Relaxed surfaces of FePd2Au (P4/mmm)

Miller indices refer to the conventional cell with roughly a = 2.9 Å, c = 7.5 Å. A slab's termination, or an adsorbate's site, needn't be the most stable one. Unless it was free, the lattice is the bulk crystal's, which may come from another functional.

A (102) slab (4 Au, 4 Fe and 8 Pd atoms, net moment 15.1 μB), relaxed in RPBE:
16
Lattice="2.847 0 0 0 9.6341 0 0 0 21.401" pbc="T T F"
Au 0 3.142 7.128
Pd 1.423 0.485 7.188
Pd 1.423 5.681 7.342
Fe 0 7.883 7.486
Au 0 1.446 9.484
Pd 1.423 8.54 9.546
Pd 1.423 4.003 9.622
Fe 0 6.268 9.552
Fe 0 4.587 11.849
Pd 1.423 6.852 11.779
Pd 1.423 2.316 11.855
Au 0 9.409 11.917
Fe 0 2.973 13.915
Pd 1.423 5.174 14.059
Pd 1.423 0.736 14.213
Au 0 7.713 14.273

A (102) slab with O added as an adsorbate (12 Au, 12 Fe, 1 O and 24 Pd atoms, net moment 45.4 μB), relaxed in RPBE with the first 24 atoms held:
49
Lattice="8.5409 0 0 0 9.6341 0 0 0 21.401" pbc="T T F"
Pd 1.423 0.485 5.938
Pd 4.27 0.485 5.938
Pd 7.117 0.485 5.938
Au 0 3.142 5.878
Au 2.847 3.142 5.878
Au 5.694 3.142 5.878
Pd 1.423 5.681 6.092
Pd 4.27 5.681 6.092
Pd 7.117 5.681 6.092
Fe 0 7.883 6.236
Fe 2.847 7.883 6.236
Fe 5.694 7.883 6.236
Au 0 1.446 8.234
Au 2.847 1.446 8.234
Au 5.694 1.446 8.234
Fe 0 6.268 8.302
Fe 2.847 6.268 8.302
Fe 5.694 6.268 8.302
Pd 1.423 8.54 8.296
Pd 4.27 8.54 8.296
Pd 7.117 8.54 8.296
Pd 1.423 4.003 8.372
Pd 4.27 4.003 8.372
Pd 7.117 4.003 8.372
Fe 0.001 4.607 10.514
Fe 2.846 4.607 10.514
Fe 5.694 4.597 10.527
Pd 4.274 6.843 10.524
Pd 7.114 6.843 10.524
Pd 1.423 6.855 10.512
Pd 1.423 2.329 10.646
Au 5.694 9.406 10.642
Pd 4.253 2.331 10.671
Pd 7.134 2.331 10.671
Au 0.008 9.408 10.665
Au 2.839 9.408 10.665
Fe 5.694 2.781 12.747
Pd 4.275 5.009 12.734
Pd 7.112 5.009 12.734
Pd 1.423 5.097 12.712
Fe 0.024 2.799 12.853
Fe 2.823 2.799 12.853
Pd 4.296 0.566 12.974
Pd 7.091 0.566 12.974
Au 2.865 7.572 12.988
Au 5.694 7.579 12.993
Au 8.522 7.572 12.988
Pd 1.423 0.399 13.071
O 1.423 2.425 14.029

A (102) slab with CO added as an adsorbate (12 Au, 1 C, 12 Fe, 1 O and 24 Pd atoms, net moment 43.7 μB), relaxed in RPBE with the first 24 atoms held:
50
Lattice="8.5409 0 0 0 9.6341 0 0 0 21.401" pbc="T T F"
Pd 1.423 0.485 5.938
Pd 4.27 0.485 5.938
Pd 7.117 0.485 5.938
Au 0 3.142 5.878
Au 2.847 3.142 5.878
Au 5.694 3.142 5.878
Pd 1.423 5.681 6.092
Pd 4.27 5.681 6.092
Pd 7.117 5.681 6.092
Fe 0 7.883 6.236
Fe 2.847 7.883 6.236
Fe 5.694 7.883 6.236
Au 0 1.446 8.234
Au 2.847 1.446 8.234
Au 5.694 1.446 8.234
Fe 0 6.268 8.302
Fe 2.847 6.268 8.302
Fe 5.694 6.268 8.302
Pd 1.423 8.54 8.296
Pd 4.27 8.54 8.296
Pd 7.117 8.54 8.296
Pd 1.423 4.003 8.372
Pd 4.27 4.003 8.372
Pd 7.117 4.003 8.372
Pd 1.424 6.844 10.522
Pd 4.27 6.841 10.525
Pd 7.116 6.843 10.522
Pd 1.41 2.31 10.604
Pd 4.27 2.309 10.614
Pd 7.132 2.312 10.608
Fe 0 4.587 10.58
Fe 2.843 4.582 10.583
Fe 5.697 4.583 10.583
Au -0.001 9.404 10.65
Au 2.846 9.406 10.657
Au 5.694 9.406 10.658
Fe 0.006 2.923 12.735
Fe 2.808 2.923 12.666
Fe 5.729 2.922 12.669
Pd 4.27 5.122 12.782
Pd 1.424 5.166 12.776
Pd 7.115 5.159 12.776
Pd 1.431 0.651 12.955
Pd 4.27 0.71 12.963
Pd 7.109 0.656 12.955
Au 2.853 7.682 13.006
Au 5.688 7.681 13.007
Au 8.539 7.692 13.008
C 0.087 3.17 14.512
O 0.127 3.278 15.674

A (102) slab with CO added as an adsorbate (12 Au, 1 C, 12 Fe, 1 O and 24 Pd atoms, net moment 43.9 μB), relaxed in RPBE with the first 24 atoms held:
50
Lattice="8.5409 0 0 0 9.6341 0 0 0 21.401" pbc="T T F"
Pd 1.423 0.485 5.938
Pd 4.27 0.485 5.938
Pd 7.117 0.485 5.938
Au 0 3.142 5.878
Au 2.847 3.142 5.878
Au 5.694 3.142 5.878
Pd 1.423 5.681 6.092
Pd 4.27 5.681 6.092
Pd 7.117 5.681 6.092
Fe 0 7.883 6.236
Fe 2.847 7.883 6.236
Fe 5.694 7.883 6.236
Au 0 1.446 8.234
Au 2.847 1.446 8.234
Au 5.694 1.446 8.234
Fe 0 6.268 8.302
Fe 2.847 6.268 8.302
Fe 5.694 6.268 8.302
Pd 1.423 8.54 8.296
Pd 4.27 8.54 8.296
Pd 7.117 8.54 8.296
Pd 1.423 4.003 8.372
Pd 4.27 4.003 8.372
Pd 7.117 4.003 8.372
Fe 5.694 4.606 10.548
Pd 1.423 6.874 10.512
Pd 4.27 6.853 10.523
Pd 7.118 6.853 10.523
Pd 1.424 2.303 10.589
Fe 0.031 4.604 10.564
Fe 2.816 4.604 10.563
Pd 4.252 2.346 10.653
Pd 7.136 2.346 10.653
Au 2.848 9.415 10.655
Au 5.694 9.425 10.653
Au 8.54 9.415 10.655
Fe 5.694 2.902 12.694
Fe 0.144 2.926 12.79
Fe 2.703 2.925 12.792
Pd 4.266 5.098 12.76
Pd 7.121 5.099 12.76
Pd 1.424 5.213 12.767
Pd 1.424 0.57 13.032
Pd 4.283 0.685 12.956
Pd 7.105 0.685 12.956
Au 2.863 7.676 13.002
Au 5.694 7.657 12.994
Au 8.525 7.676 13.002
C 1.428 2.265 14.244
O 1.422 2.336 15.436

A (102) slab (12 Au, 12 Fe and 24 Pd atoms, net moment 44.9 μB), relaxed in RPBE with the first 24 atoms held:
48
Lattice="8.5409 0 0 0 9.6341 0 0 0 21.401" pbc="T T F"
Pd 1.423 0.485 5.938
Pd 4.27 0.485 5.938
Pd 7.117 0.485 5.938
Au 0 3.142 5.878
Au 2.847 3.142 5.878
Au 5.694 3.142 5.878
Pd 1.423 5.681 6.092
Pd 4.27 5.681 6.092
Pd 7.117 5.681 6.092
Fe 0 7.883 6.236
Fe 2.847 7.883 6.236
Fe 5.694 7.883 6.236
Au 0 1.446 8.234
Au 2.847 1.446 8.234
Au 5.694 1.446 8.234
Fe 0 6.268 8.302
Fe 2.847 6.268 8.302
Fe 5.694 6.268 8.302
Pd 1.423 8.54 8.296
Pd 4.27 8.54 8.296
Pd 7.117 8.54 8.296
Pd 1.423 4.003 8.372
Pd 4.27 4.003 8.372
Pd 7.117 4.003 8.372
Pd 1.423 6.848 10.526
Pd 4.271 6.849 10.525
Pd 7.117 6.849 10.525
Pd 1.424 2.308 10.597
Pd 4.271 2.308 10.596
Pd 7.116 2.307 10.596
Fe 2.848 4.586 10.598
Fe 5.694 4.585 10.598
Fe 8.54 4.585 10.599
Au 0 9.404 10.657
Au 2.847 9.404 10.657
Au 5.694 9.404 10.657
Fe 2.849 2.972 12.648
Fe 5.694 2.969 12.649
Fe 8.539 2.973 12.646
Pd 1.424 5.171 12.805
Pd 4.271 5.172 12.802
Pd 7.117 5.173 12.803
Pd 1.424 0.731 12.951
Pd 4.27 0.73 12.954
Pd 7.119 0.73 12.954
Au 0 7.714 13.015
Au 2.847 7.714 13.015
Au 5.694 7.714 13.016
